Relaxed point defects in ZnRb2Se2 (Ibam)

Each is one defect in a periodic cell, named by the atoms that it adds and removes. Nearby atoms may have rearranged, and its site needn't be the most stable one. Unless it was free, the lattice is the bulk crystal's, which may come from another functional.

One Se vacancy (Rb20Se19Zn10, charge +2), relaxed in r2SCAN+rVV10:
49
Lattice="3.5493 -6.8112 9.7711 3.5493 6.8112 9.7711 -10.648 -6.8112 3.257" pbc="T T T"
Zn -0.214 -0.267 1.896
Rb -5.74 -4.787 3.244
Rb -2.471 -2.048 3.38
Zn 0.043 0.027 4.909
Se -9.236 -8.13 6.497
Se -4.838 -5.42 6.513
Rb -1.223 -4.83 6.517
Rb -4.744 -1.974 6.54
Se -1.271 -1.353 6.463
Se 1.328 1.383 6.523
Rb -8.221 -4.787 6.63
Zn -3.561 -6.812 8.148
Zn 0.001 0.007 8.134
Rb -2.283 -2 9.741
Rb -8.278 -8.747 9.773
Se -4.857 -8.187 9.795
Se -2.269 -5.445 9.784
Rb -5.855 -4.824 9.797
Rb 1.09 -4.841 9.769
Se 1.286 -1.392 9.756
Se -5.703 -1.322 9.79
Se -1.287 1.382 9.751
Rb 2.333 1.972 9.773
Se 2.351 5.499 9.777
Zn -3.552 -6.814 11.408
Zn -0.01 -0.01 11.381
Se -2.28 -8.2 13.047
Se 2.358 -5.358 12.956
Rb -1.215 -4.809 13.033
Rb -4.731 -2.076 13.024
Rb 2.309 -1.926 13.009
Se -1.341 -1.335 13.017
Se 1.307 1.366 13.014
Rb -5.934 -8.686 13.055
Se -4.86 -5.457 13.054
Zn -3.537 -6.81 14.672
Zn -0.008 0.005 14.655
Rb 4.6 -2.043 16.169
Se -4.85 -8.162 16.329
Se -2.234 -5.435 16.276
Rb -5.894 -4.81 16.302
Rb 1.216 -4.832 16.254
Rb -2.28 -1.992 16.287
Se 1.266 -1.379 16.284
Se 5.881 1.436 16.352
Zn -3.521 -6.779 17.889
Rb -1.139 -4.792 19.421
Rb 2.325 -1.974 19.54
Zn -3.771 -7.077 20.911

One Se vacancy (Rb20Se19Zn10, charge -2), relaxed in r2SCAN+rVV10:
49
Lattice="3.5493 -6.8112 9.7711 3.5493 6.8112 9.7711 -10.648 -6.8112 3.257" pbc="T T T"
Zn 0.128 0.096 1.227
Rb -5.812 -4.761 3.239
Rb -2.293 -1.966 3.188
Zn 0.028 0.012 4.74
Se -9.311 -8.137 6.359
Rb -8.325 -4.795 6.434
Se -1.291 -1.381 6.401
Se 1.295 1.364 6.443
Se -4.858 -5.403 6.494
Rb -1.205 -4.838 6.525
Rb 2.317 -1.969 6.461
Rb -4.768 -1.951 6.579
Zn -3.583 -6.8 8.142
Zn -0.013 -0.024 8.085
Rb -2.34 -1.973 9.747
Se 1.262 -1.431 9.744
Se -1.333 1.336 9.736
Rb 2.322 1.892 9.737
Se -4.89 -8.172 9.798
Se -2.304 -5.412 9.806
Rb 1.104 -4.904 9.781
Rb -5.898 -4.789 9.788
Se 2.024 5.217 9.755
Se -5.758 -1.317 9.936
Zn -3.576 -6.821 11.437
Zn -0.01 -0.031 11.374
Se 2.316 -5.431 12.866
Rb -1.179 -4.823 13.046
Rb -4.753 -2.107 13.032
Rb 2.362 -1.995 13.02
Se -1.322 -1.367 13.029
Se 1.328 1.349 13.002
Rb -5.903 -8.866 13.08
Se -2.207 -8.129 13.072
Se -4.884 -5.491 13.084
Zn 0 0.012 14.646
Zn -3.535 -6.804 14.724
Rb 1.26 -4.831 16.207
Se -2.222 -5.407 16.344
Rb -2.328 -1.96 16.285
Rb 4.798 -1.958 16.327
Se 1.304 -1.364 16.267
Se -4.82 -8.149 16.381
Rb -5.849 -4.801 16.363
Se 5.857 1.413 16.451
Zn -3.523 -6.78 18.057
Rb -1.24 -4.812 19.642
Rb 2.215 -2.031 19.551
Zn -3.454 -6.747 21.554

One Se vacancy (Rb20Se19Zn10, charge +1, atomic moments summing to 0.4 μB), relaxed in r2SCAN+rVV10:
49
Lattice="3.5493 -6.8112 9.7711 3.5493 6.8112 9.7711 -10.648 -6.8112 3.257" pbc="T T T"
Zn -0.043 -0.062 1.591
Rb -5.794 -4.813 3.252
Rb -2.363 -1.982 3.269
Zn 0.027 0.023 4.839
Se -9.298 -8.128 6.436
Se -1.274 -1.36 6.449
Se -4.848 -5.431 6.515
Rb -1.214 -4.831 6.516
Rb 2.343 -1.95 6.477
Se 1.306 1.382 6.492
Rb -8.273 -4.804 6.558
Rb -4.744 -1.972 6.552
Zn -3.56 -6.816 8.147
Zn 0.002 0.001 8.114
Rb -2.315 -1.99 9.744
Se 1.287 -1.393 9.75
Se -1.301 1.359 9.749
Se -4.863 -8.19 9.788
Se -2.283 -5.443 9.789
Rb -5.878 -4.819 9.792
Rb 1.093 -4.842 9.769
Se -5.762 -1.324 9.85
Rb 2.334 1.951 9.762
Se 2.214 5.415 9.772
Zn -3.561 -6.824 11.417
Zn -0.003 -0.016 11.384
Se 2.329 -5.39 12.922
Rb -1.208 -4.832 13.038
Rb -4.73 -2.069 13.025
Rb 2.329 -1.949 13.033
Se -1.317 -1.36 13.025
Se 1.295 1.372 13.019
Rb -5.92 -8.777 13.055
Se -2.263 -8.198 13.053
Se -4.869 -5.474 13.059
Zn -3.547 -6.823 14.688
Zn 0.001 0.001 14.662
Rb 1.227 -4.829 16.238
Se -4.848 -8.169 16.344
Se -2.242 -5.443 16.301
Rb -5.884 -4.81 16.318
Rb -2.312 -1.99 16.286
Rb 4.719 -1.985 16.275
Se 1.291 -1.373 16.29
Se 5.873 1.412 16.383
Zn -3.532 -6.792 17.953
Rb -1.178 -4.819 19.499
Rb 2.291 -2.002 19.541
Zn -3.601 -6.878 21.209

One Se vacancy (Rb20Se19Zn10, charge -1, atomic moments summing to 0.5 μB), relaxed in r2SCAN+rVV10:
49
Lattice="3.5493 -6.8112 9.7711 3.5493 6.8112 9.7711 -10.648 -6.8112 3.257" pbc="T T T"
Zn 0.123 0.088 1.236
Rb -5.804 -4.763 3.24
Rb -2.293 -1.96 3.189
Zn 0.028 0.017 4.746
Se -9.319 -8.133 6.369
Rb -8.312 -4.799 6.437
Se -1.284 -1.373 6.41
Se 1.291 1.365 6.448
Se -4.848 -5.411 6.502
Rb -1.199 -4.837 6.522
Rb 2.322 -1.97 6.454
Rb -4.763 -1.955 6.571
Zn -3.582 -6.796 8.147
Zn -0.006 -0.023 8.082
Rb -2.344 -1.972 9.743
Se 1.255 -1.433 9.739
Se -1.316 1.327 9.73
Rb 2.32 1.908 9.741
Se -4.887 -8.163 9.785
Se -2.312 -5.414 9.801
Rb 1.096 -4.918 9.775
Rb -5.908 -4.792 9.79
Se 2.015 5.232 9.759
Se -5.769 -1.316 9.92
Zn -3.577 -6.822 11.435
Zn -0.005 -0.035 11.373
Se 2.326 -5.422 12.868
Rb -1.181 -4.837 13.045
Rb -4.742 -2.087 13.029
Rb 2.364 -1.984 13.028
Se -1.307 -1.378 13.027
Se 1.321 1.342 13.008
Rb -5.909 -8.86 13.076
Se -2.205 -8.12 13.069
Se -4.88 -5.487 13.082
Zn -3.542 -6.811 14.723
Zn 0 0.007 14.65
Rb 1.252 -4.831 16.212
Se -2.232 -5.419 16.341
Rb -2.337 -1.965 16.286
Rb 4.793 -1.954 16.333
Se 1.29 -1.361 16.285
Se -4.821 -8.148 16.387
Rb -5.859 -4.801 16.357
Se 5.871 1.408 16.441
Zn -3.524 -6.781 18.052
Rb -1.224 -4.811 19.636
Rb 2.217 -2.037 19.555
Zn -3.46 -6.752 21.548

One Zn vacancy (Rb20Se20Zn9, charge -2), relaxed in r2SCAN+rVV10:
49
Lattice="3.5493 -6.8112 9.7711 3.5493 6.8112 9.7711 -10.648 -6.8112 3.257" pbc="T T T"
Rb -2.061 -1.794 3.027
Rb -5.912 -4.747 3.25
Zn 0.005 -0.028 4.928
Rb -8.588 -5.049 6.271
Rb -4.73 -1.986 6.414
Se -4.911 -5.411 6.53
Rb -1.162 -4.79 6.534
Se -1.355 -1.376 6.621
Se 1.36 1.282 6.608
Rb 2.353 -2.096 6.696
Se -9.284 -8.358 6.819
Zn -3.547 -6.75 8.142
Zn -0.001 -0.043 8.198
Se 2.188 5.264 9.467
Rb -5.935 -4.792 9.75
Se -5.739 -1.382 9.671
Se -4.823 -8.146 9.759
Se -2.184 -5.411 9.755
Se -1.28 1.374 9.834
Rb 2.333 1.933 9.796
Rb -2.366 -1.985 9.872
Se 1.255 -1.444 9.882
Rb 1.492 -5.049 10.014
Zn -3.506 -6.762 11.366
Zn -0.011 0.004 11.469
Se -5.734 -12.106 12.714
Rb -5.882 -8.754 12.967
Se -2.161 -8.116 12.967
Se -4.824 -5.382 12.982
Rb -1.183 -4.744 13.032
Rb 2.336 -1.943 13.086
Se -1.39 -1.306 13.087
Se 1.276 1.426 13.073
Se 2.19 -5.294 13.339
Rb -5.035 -1.794 13.259
Zn -3.531 -6.8 14.585
Zn -0.047 0.047 14.687
Rb 4.746 -2.101 16.104
Se -4.8 -8.252 16.17
Se -2.269 -5.436 16.228
Se 5.741 1.278 16.187
Rb -5.879 -4.879 16.26
Rb -2.366 -1.97 16.331
Se 1.275 -1.334 16.295
Rb 1.193 -4.826 16.441
Zn -3.544 -6.863 17.863
Rb -1.192 -4.827 19.394
Rb 2.369 -1.972 19.496
Zn -3.551 -6.843 21.128

One Zn vacancy (Rb20Se20Zn9, charge -1, atomic moments summing to 0.6 μB), relaxed in r2SCAN+rVV10:
49
Lattice="3.5493 -6.8112 9.7711 3.5493 6.8112 9.7711 -10.648 -6.8112 3.257" pbc="T T T"
Rb -2.134 -1.833 3.069
Rb -5.891 -4.739 3.246
Zn -0.005 -0.023 4.903
Rb -8.518 -5.008 6.314
Rb -4.74 -1.994 6.437
Se -4.91 -5.419 6.53
Rb -1.184 -4.799 6.526
Se -1.347 -1.372 6.57
Se 1.35 1.286 6.569
Rb 2.36 -2.084 6.673
Se -9.315 -8.34 6.772
Zn -3.547 -6.758 8.141
Zn -0.008 -0.044 8.177
Se 2.22 5.28 9.517
Se -5.75 -1.376 9.721
Se -4.825 -8.151 9.768
Se -2.185 -5.419 9.753
Rb -5.913 -4.801 9.758
Rb -2.356 -1.995 9.849
Se -1.284 1.373 9.798
Rb 2.346 1.911 9.788
Se 1.252 -1.438 9.851
Rb 1.423 -5.009 9.97
Zn -3.504 -6.764 11.373
Zn -0.018 0.011 11.448
Se -5.765 -12.123 12.77
Rb -5.88 -8.736 12.986
Se -2.164 -8.113 12.984
Se -4.815 -5.388 13.003
Rb -1.204 -4.739 13.037
Rb 2.335 -1.924 13.069
Se -1.383 -1.303 13.068
Se 1.272 1.422 13.055
Rb -4.96 -1.833 13.217
Se 2.219 -5.307 13.285
Zn -3.525 -6.803 14.609
Zn -0.046 0.046 14.68
Rb 4.741 -2.087 16.126
Se -4.799 -8.252 16.205
Se 5.749 1.284 16.228
Se -2.265 -5.439 16.261
Rb -5.889 -4.902 16.268
Rb -2.346 -1.976 16.327
Se 1.279 -1.338 16.285
Rb 1.19 -4.816 16.41
Zn -3.542 -6.863 17.883
Rb -1.188 -4.819 19.419
Rb 2.349 -1.976 19.499
Zn -3.546 -6.838 21.155

One interstitial Se atom (Rb20Se21Zn10, charge -2), loosely relaxed in r2SCAN+rVV10:
51
Lattice="3.5493 -6.8112 9.7711 3.5493 6.8112 9.7711 -10.648 -6.8112 3.257" pbc="T T T"
Zn -0.372 0.016 1.607
Rb -6.047 -4.859 3.245
Se 1.085 -1.332 3.224
Rb -2.321 -2.238 3.665
Zn 0.031 0.123 5.016
Rb -4.737 -1.94 6.395
Se -4.942 -5.375 6.51
Rb -8.33 -4.889 6.451
Rb 2.26 -2.099 6.486
Rb -1.26 -4.914 6.573
Se -1.261 -1.38 6.656
Se 1.591 1.12 6.703
Zn -3.693 -6.771 8.194
Zn 0.047 0.011 8.234
Se 2.635 4.71 8.991
Rb 1.235 -4.591 9.327
Se -5.456 -1.14 9.54
Se -2.407 -5.367 9.745
Se -5.021 -8.115 9.789
Rb -2.256 -2.001 9.84
Se -1.294 1.401 9.844
Rb -5.912 -4.527 9.909
Se 1.252 -1.382 9.921
Rb 2.395 1.748 9.938
Zn -3.574 -6.806 11.382
Se 0.859 -6.81 11.395
Zn -0.08 0.016 11.487
Se -6.023 -12.318 12.986
Se -2.385 -8.283 12.983
Se -4.856 -5.429 13.028
Rb -1.033 -4.797 13.035
Rb -4.807 -1.966 13.035
Rb -5.932 -8.815 13.05
Rb 2.368 -1.735 13.056
Se -1.416 -1.331 13.083
Se 1.256 1.334 13.121
Se 2.678 -4.767 13.723
Zn -3.544 -6.804 14.582
Zn -0.108 0.001 14.718
Rb 4.536 -2.334 15.954
Se 5.73 1.248 16.117
Se -4.797 -8.206 16.222
Se -2.303 -5.341 16.191
Rb -5.887 -4.811 16.217
Rb -2.488 -1.918 16.293
Se 1.134 -1.375 16.352
Rb 1.071 -4.85 16.535
Zn -3.498 -6.821 17.817
Rb 2.543 -1.937 19.44
Rb -1.261 -4.711 19.558
Zn -3.565 -7.001 20.98

One interstitial Se atom (Rb20Se21Zn10, charge -1, atomic moments summing to 0.6 μB), loosely relaxed in r2SCAN+rVV10:
51
Lattice="3.5493 -6.8112 9.7711 3.5493 6.8112 9.7711 -10.648 -6.8112 3.257" pbc="T T T"
Zn -0.247 0.319 1.889
Rb -6.043 -4.864 3.273
Se 1.158 -1.303 3.292
Rb -2.348 -2.223 3.723
Zn 0.038 0.073 5.059
Se -4.917 -5.405 6.503
Rb -1.255 -4.91 6.537
Rb -4.758 -1.961 6.469
Rb 2.314 -1.998 6.532
Rb -8.276 -4.822 6.574
Se -1.26 -1.382 6.677
Se 1.454 1.27 6.704
Zn -3.654 -6.794 8.158
Zn 0.018 0.017 8.266
Se 2.428 4.85 9.014
Rb 1.162 -4.538 9.351
Se -5.619 -1.227 9.628
Se -2.352 -5.401 9.727
Se -4.948 -8.148 9.783
Rb -2.337 -2.006 9.849
Rb -5.895 -4.662 9.862
Se 1.294 -1.338 9.905
Se -1.356 1.362 9.858
Rb 2.386 1.803 9.938
Se 1.124 -7.159 11.033
Zn -3.559 -6.801 11.382
Zn -0.096 -0.006 11.482
Rb -0.939 -4.976 12.902
Se -6.03 -12.265 13.039
Rb -5.897 -8.79 13.041
Se -2.315 -8.245 12.996
Se -4.831 -5.404 13.012
Rb 2.357 -1.786 13.033
Rb -4.886 -1.922 13.076
Se -1.396 -1.405 13.066
Se 1.251 1.328 13.101
Se 2.563 -4.955 13.514
Zn -3.525 -6.785 14.585
Zn -0.106 -0.03 14.683
Rb 4.533 -2.166 15.906
Se 5.76 1.338 16.134
Se -4.821 -8.17 16.204
Se -2.237 -5.396 16.199
Rb -5.873 -4.783 16.221
Rb -2.444 -1.976 16.283
Se 1.168 -1.391 16.31
Rb 1.143 -4.833 16.482
Zn -3.522 -6.805 17.826
Rb 2.31 -2.028 19.465
Rb -1.277 -4.764 19.557
Zn -3.602 -6.89 21.042

One interstitial Rb atom (Rb21Se20Zn10, charge +1), loosely relaxed in r2SCAN+rVV10:
51
Lattice="3.5493 -6.8112 9.7711 3.5493 6.8112 9.7711 -10.648 -6.8112 3.257" pbc="T T T"
Zn 0.048 0.006 1.624
Rb -5.9 -4.832 3.256
Rb -2.034 -2.264 3.431
Zn 0.052 0.012 4.906
Se -9.314 -8.168 6.515
Se -4.838 -5.408 6.499
Rb -1.183 -4.9 6.546
Rb -8.274 -4.815 6.51
Rb -4.727 -1.974 6.514
Se -1.235 -1.405 6.526
Se 1.298 1.407 6.519
Zn -3.596 -6.802 8.118
Zn 0.024 0.014 8.137
Rb 1.502 -4.545 9.588
Rb -8.286 -8.764 9.747
Se 2.332 5.381 9.75
Se -4.876 -8.173 9.766
Se -2.325 -5.388 9.757
Rb -5.916 -4.818 9.768
Rb -2.345 -1.979 9.753
Se -5.786 -1.395 9.758
Se 1.37 -1.282 9.772
Se -1.354 1.284 9.763
Rb 2.357 1.982 9.763
Zn -3.595 -6.808 11.398
Rb 0.001 -6.815 11.4
Zn 0.007 0 11.397
Se -5.784 -12.256 13.008
Rb -5.865 -8.787 13.046
Se -2.331 -8.246 13.045
Se -4.859 -5.445 13.043
Se 2.333 -5.385 13.037
Rb -4.779 -1.976 13.006
Rb 2.352 -1.978 13.04
Se -1.365 -1.281 13.018
Se 1.364 1.286 13.03
Rb -1.503 -4.542 13.202
Zn -3.574 -6.83 14.69
Zn -0.013 0.01 14.653
Rb 1.19 -4.899 16.247
Se -4.857 -8.208 16.294
Se -2.258 -5.451 16.301
Rb -5.845 -4.846 16.288
Rb -2.358 -1.953 16.302
Rb 4.735 -1.975 16.278
Se 1.242 -1.404 16.272
Se 5.815 1.359 16.259
Zn -3.546 -6.857 17.91
Rb 2.041 -2.268 19.356
Rb -1.245 -4.846 19.533
Zn -3.518 -6.828 21.133

One interstitial Zn atom (Rb20Se20Zn11, charge +2), relaxed in r2SCAN+rVV10:
51
Lattice="3.5493 -6.8112 9.7711 3.5493 6.8112 9.7711 -10.648 -6.8112 3.257" pbc="T T T"
Zn -0.146 0.02 1.625
Rb -5.83 -4.689 3.297
Rb -2.136 -2.361 3.461
Zn -0.111 -0.084 4.857
Se -9.453 -8.154 6.448
Rb 2.342 -1.927 6.445
Se 1.11 1.444 6.365
Rb -8.191 -4.913 6.482
Rb -1.136 -4.915 6.525
Rb -4.691 -1.936 6.592
Se -1.262 -1.454 6.555
Se -4.663 -5.368 6.66
Zn -0.026 0.022 8.119
Zn -3.435 -6.887 8.172
Rb 1.403 -4.437 9.536
Se 1.417 -1.181 9.731
Rb 2.276 2.125 9.733
Se -4.747 -8.155 9.83
Rb -6.011 -4.915 9.805
Rb -2.347 -2.106 9.813
Se -1.43 1.204 9.78
Se -1.756 -5.621 9.925
Se -5.969 -1.458 9.91
Zn -3.412 -6.793 11.397
Zn 0 -6.805 11.399
Zn 0.001 -0.003 11.402
Se -1.771 -7.99 12.89
Se 1.754 -5.622 12.874
Rb -5.875 -8.715 13.01
Se -4.721 -5.432 12.98
Rb 2.345 -2.104 12.99
Rb -4.776 -1.903 13.048
Se 1.425 1.205 13.025
Se -5.928 -12.24 13.078
Se -1.419 -1.182 13.07
Rb -1.407 -4.435 13.262
Zn -3.431 -6.745 14.646
Zn 0.024 0.016 14.687
Se -4.684 -8.271 16.149
Rb -5.831 -4.881 16.223
Rb 4.688 -1.936 16.209
Se 5.795 1.381 16.206
Rb 1.135 -4.917 16.275
Se 1.262 -1.455 16.253
Se -2.252 -5.432 16.364
Rb -2.347 -1.927 16.353
Zn -3.555 -6.885 17.916
Rb 2.133 -2.361 19.339
Rb -1.27 -4.881 19.605
Se 5.315 -1.178 19.674
Zn -3.665 -6.737 21.179

One interstitial Zn atom (Rb20Se20Zn11, charge +1, atomic moments summing to 0.6 μB), relaxed in r2SCAN+rVV10:
51
Lattice="3.5493 -6.8112 9.7711 3.5493 6.8112 9.7711 -10.648 -6.8112 3.257" pbc="T T T"
Zn -0.093 0.023 1.63
Rb -5.869 -4.733 3.276
Rb -2.165 -2.267 3.432
Zn -0.058 -0.02 4.876
Se -9.407 -8.164 6.474
Rb -8.263 -4.873 6.498
Rb -1.163 -4.91 6.51
Rb 2.349 -1.942 6.465
Se 1.215 1.419 6.455
Se -4.764 -5.396 6.573
Rb -4.71 -1.956 6.563
Se -1.248 -1.44 6.55
Zn -0.005 0.008 8.134
Zn -3.485 -6.831 8.154
Rb 1.367 -4.532 9.574
Rb 2.316 2.078 9.748
Se -4.79 -8.164 9.811
Se -1.98 -5.562 9.819
Rb -5.937 -4.876 9.787
Rb -2.34 -2.072 9.791
Se -5.878 -1.425 9.843
Se 1.396 -1.238 9.758
Se -1.39 1.252 9.775
Se 1.974 5.568 9.819
Zn -3.465 -6.79 11.406
Zn -0.002 -6.796 11.4
Zn 0.001 -0.002 11.4
Rb -5.859 -8.738 13.02
Se -1.976 -8.053 12.983
Se 1.973 -5.563 12.987
Se -4.774 -5.424 13.005
Rb 2.339 -2.07 13.009
Rb -4.794 -1.926 13.037
Se -1.399 -1.238 13.039
Se 1.388 1.254 13.024
Se -5.881 -12.237 13.057
Rb -1.372 -4.53 13.223
Zn -3.474 -6.794 14.656
Zn 0 0.008 14.665
Se -4.777 -8.238 16.214
Rb -5.836 -4.864 16.242
Rb 4.708 -1.957 16.236
Se 1.246 -1.44 16.249
Se 5.802 1.373 16.227
Se -2.257 -5.436 16.344
Rb 1.161 -4.91 16.288
Rb -2.352 -1.942 16.332
Zn -3.554 -6.87 17.914
Rb 2.164 -2.267 19.365
Rb -1.262 -4.865 19.586
Zn -3.629 -6.797 21.177

Se in place of one Rb atom (Rb19Se21Zn10, charge +1), loosely relaxed in r2SCAN+rVV10:
50
Lattice="3.5493 -6.8112 9.7711 3.5493 6.8112 9.7711 -10.648 -6.8112 3.257" pbc="T T T"
Zn -0.148 0.092 1.713
Rb -5.955 -4.8 3.257
Rb -2.335 -2.023 3.273
Zn 0.053 0.036 4.841
Se -9.276 -8.029 6.391
Se -4.813 -5.42 6.443
Rb -1.228 -4.845 6.529
Rb -8.269 -4.737 6.452
Se -1.184 -1.424 6.465
Se 1.4 1.378 6.462
Rb -4.727 -1.934 6.552
Zn 0.084 -0.004 7.955
Zn -3.536 -6.809 8.108
Rb -8.156 -8.786 9.678
Se -4.813 -8.187 9.671
Rb -5.809 -4.79 9.747
Rb -2.334 -1.998 9.743
Se 1.478 -1.572 9.748
Se -1.056 1.192 9.747
Se -2.349 -5.439 9.808
Rb 0.941 -4.941 9.791
Rb 2.39 1.963 9.753
Se 2.327 5.522 9.768
Se -5.705 -1.167 9.916
Zn -3.658 -6.971 11.45
Zn 0.033 0.005 11.564
Se -6.277 -11.664 13.04
Se -6.823 -9.22 12.968
Se -2.186 -8.223 13.022
Se -4.934 -5.591 13.045
Rb -1.321 -4.864 13.038
Rb -4.808 -2.133 13.03
Rb 2.544 -1.984 13.019
Se -1.296 -1.394 13.01
Se 1.399 1.337 13.032
Se 2.146 -5.426 13.101
Zn -3.617 -6.966 14.629
Zn 0.051 -0.03 14.658
Rb -2.301 -1.971 16.25
Se 5.712 1.422 16.239
Se -2.257 -5.42 16.259
Rb -5.814 -4.801 16.258
Rb 1.175 -4.831 16.307
Rb 4.78 -1.981 16.292
Se 1.35 -1.383 16.27
Se -4.731 -8.215 16.414
Zn -3.508 -6.743 17.933
Rb -1.221 -4.703 19.547
Rb 2.346 -1.983 19.529
Zn -3.682 -6.674 21.11

Se in place of one Rb atom (Rb19Se21Zn10, charge +3), loosely relaxed in r2SCAN+rVV10:
50
Lattice="3.5493 -6.8112 9.7711 3.5493 6.8112 9.7711 -10.648 -6.8112 3.257" pbc="T T T"
Zn -0.285 -0.201 1.859
Rb -6.082 -4.713 3.321
Rb -2.392 -2.094 3.452
Zn 0.07 0.012 4.884
Se -9.294 -8.126 6.412
Rb -8.36 -4.763 6.436
Se 1.435 1.379 6.42
Se -4.921 -5.488 6.48
Rb -1.123 -4.845 6.496
Rb -4.732 -1.998 6.566
Se -1.113 -1.446 6.565
Zn -3.375 -6.574 7.942
Zn 0.211 0.038 7.984
Rb -8.371 -8.985 9.488
Se 2.043 -1.399 9.51
Rb -2.303 -1.997 9.741
Se -1.024 1.255 9.714
Se -2.365 -5.542 9.813
Rb -5.854 -4.805 9.809
Rb 1.133 -4.793 9.771
Se -5.681 -1.318 9.823
Rb 2.43 2.057 9.801
Se 2.31 5.531 9.752
Se -5.238 -8.283 10.409
Zn -3.546 -6.828 11.589
Zn -0.131 0.25 11.653
Se -6.186 -8.713 12.646
Se -6.096 -11.032 12.928
Rb 2.453 -2.021 12.909
Rb -4.764 -2.066 13.01
Se -1.277 -1.388 12.962
Se -2.142 -8.167 13.061
Se 2.201 -5.47 13.076
Se -4.846 -5.445 13.102
Rb -1.227 -4.835 13.093
Se 1.393 1.314 13.129
Zn -3.581 -6.913 14.668
Zn -0.011 -0.061 14.67
Rb 4.57 -2.054 16.152
Se -4.807 -8.233 16.322
Se -2.241 -5.461 16.297
Rb 1.181 -4.956 16.308
Rb -5.836 -4.861 16.264
Rb -2.344 -2.037 16.264
Se 5.748 1.293 16.253
Se 1.145 -1.501 16.383
Zn -3.53 -6.848 17.874
Rb -1.192 -4.828 19.491
Rb 2.397 -1.986 19.593
Zn -3.763 -7.034 20.914

Se in place of one Rb atom (Rb19Se21Zn10, charge -1), loosely relaxed in r2SCAN+rVV10:
50
Lattice="3.5493 -6.8112 9.7711 3.5493 6.8112 9.7711 -10.648 -6.8112 3.257" pbc="T T T"
Zn -0.075 -0.144 1.747
Rb -6.026 -4.604 3.257
Rb -2.348 -2.007 3.31
Zn 0.045 -0.027 4.945
Rb -8.378 -4.732 6.421
Se -4.819 -5.338 6.464
Rb -1.174 -4.742 6.491
Rb -4.784 -1.896 6.508
Se -1.377 -1.303 6.517
Se 1.332 1.371 6.527
Se -9.317 -8.221 6.596
Zn -3.467 -6.719 8.074
Zn -0.089 0.073 8.142
Se -4.714 -8.116 9.657
Rb -5.854 -4.838 9.723
Se -1.408 1.491 9.749
Se -2.184 -5.377 9.758
Rb 1.36 -4.732 9.807
Rb -2.378 -1.937 9.768
Se -5.787 -1.38 9.777
Se 1.058 -1.324 9.794
Rb 2.375 1.864 9.758
Se 2.258 5.342 9.793
Rb -8.031 -8.757 10.192
Zn -3.551 -6.839 11.408
Zn -0.134 0.108 11.405
Rb 2.532 -1.918 12.696
Se -5.749 -12.565 13.047
Se -2.081 -8.024 13.019
Se -4.866 -5.458 12.991
Se 2.29 -5.445 13.04
Rb -1.204 -4.716 13.008
Se -1.446 -1.231 13.038
Se 1.308 1.416 12.974
Se -5.951 -10.199 13.062
Rb -4.772 -2.103 13.054
Zn -3.594 -6.843 14.591
Zn -0.004 0.067 14.589
Rb 4.722 -2.012 16.207
Se 1.349 -1.294 16.169
Se -4.764 -8.131 16.337
Se -2.273 -5.346 16.281
Rb -5.854 -4.834 16.297
Rb 1.163 -4.752 16.251
Rb -2.324 -1.882 16.303
Se 5.794 1.369 16.335
Zn -3.508 -6.752 17.92
Rb 2.36 -1.898 19.496
Rb -1.318 -4.7 19.658
Zn -3.654 -6.947 21.11

Se in place of one Rb atom (Rb19Se21Zn10, charge -3), loosely relaxed in r2SCAN+rVV10:
50
Lattice="3.5493 -6.8112 9.7711 3.5493 6.8112 9.7711 -10.648 -6.8112 3.257" pbc="T T T"
Zn 0.015 -0.225 1.73
Rb -6.044 -4.761 3.244
Rb -2.412 -2.006 3.301
Se -9.148 -6.024 3.384
Zn 0.016 0.011 4.919
Rb -8.408 -4.687 6.337
Rb -1.009 -4.588 6.326
Se -4.766 -5.254 6.378
Rb -4.864 -1.738 6.477
Se -1.475 -1.171 6.493
Se 1.37 1.395 6.478
Se -9.364 -8.335 6.708
Zn -3.292 -6.515 8.01
Zn -0.112 0.147 8.093
Se -4.671 -8.053 9.403
Se -1.978 -5.139 9.507
Rb -5.662 -4.844 9.738
Rb -2.389 -1.828 9.736
Se 1.005 -1.292 9.706
Se -1.348 1.602 9.746
Rb 2.352 1.889 9.711
Rb -1.27 -8.511 9.784
Rb 1.503 -4.669 9.844
Se -5.776 -1.442 9.825
Se 2.174 5.305 9.851
Rb -7.966 -8.696 10.165
Zn -0.102 0.124 11.358
Zn -4.425 -7.747 11.75
Rb 2.599 -1.891 12.579
Se 1.393 1.412 12.905
Se -5.826 -9.36 12.992
Se -2.218 -8.229 13.019
Se -4.96 -5.592 13.019
Se 2.275 -5.466 13.013
Rb -1.542 -4.988 13.006
Se -1.31 -1.311 13.005
Rb -4.725 -2.282 13.076
Zn -4.449 -7.788 14.27
Zn 0.072 0.105 14.546
Se 1.468 -1.177 16.117
Rb 1.2 -4.602 16.224
Rb -2.326 -1.785 16.198
Rb -5.639 -4.902 16.29
Rb 4.778 -1.973 16.377
Se 5.874 1.37 16.457
Se -4.742 -8.137 16.608
Se -2.11 -5.146 16.589
Zn -3.359 -6.627 18.032
Rb -1.294 -4.581 19.925
Zn -3.522 -6.983 21.267
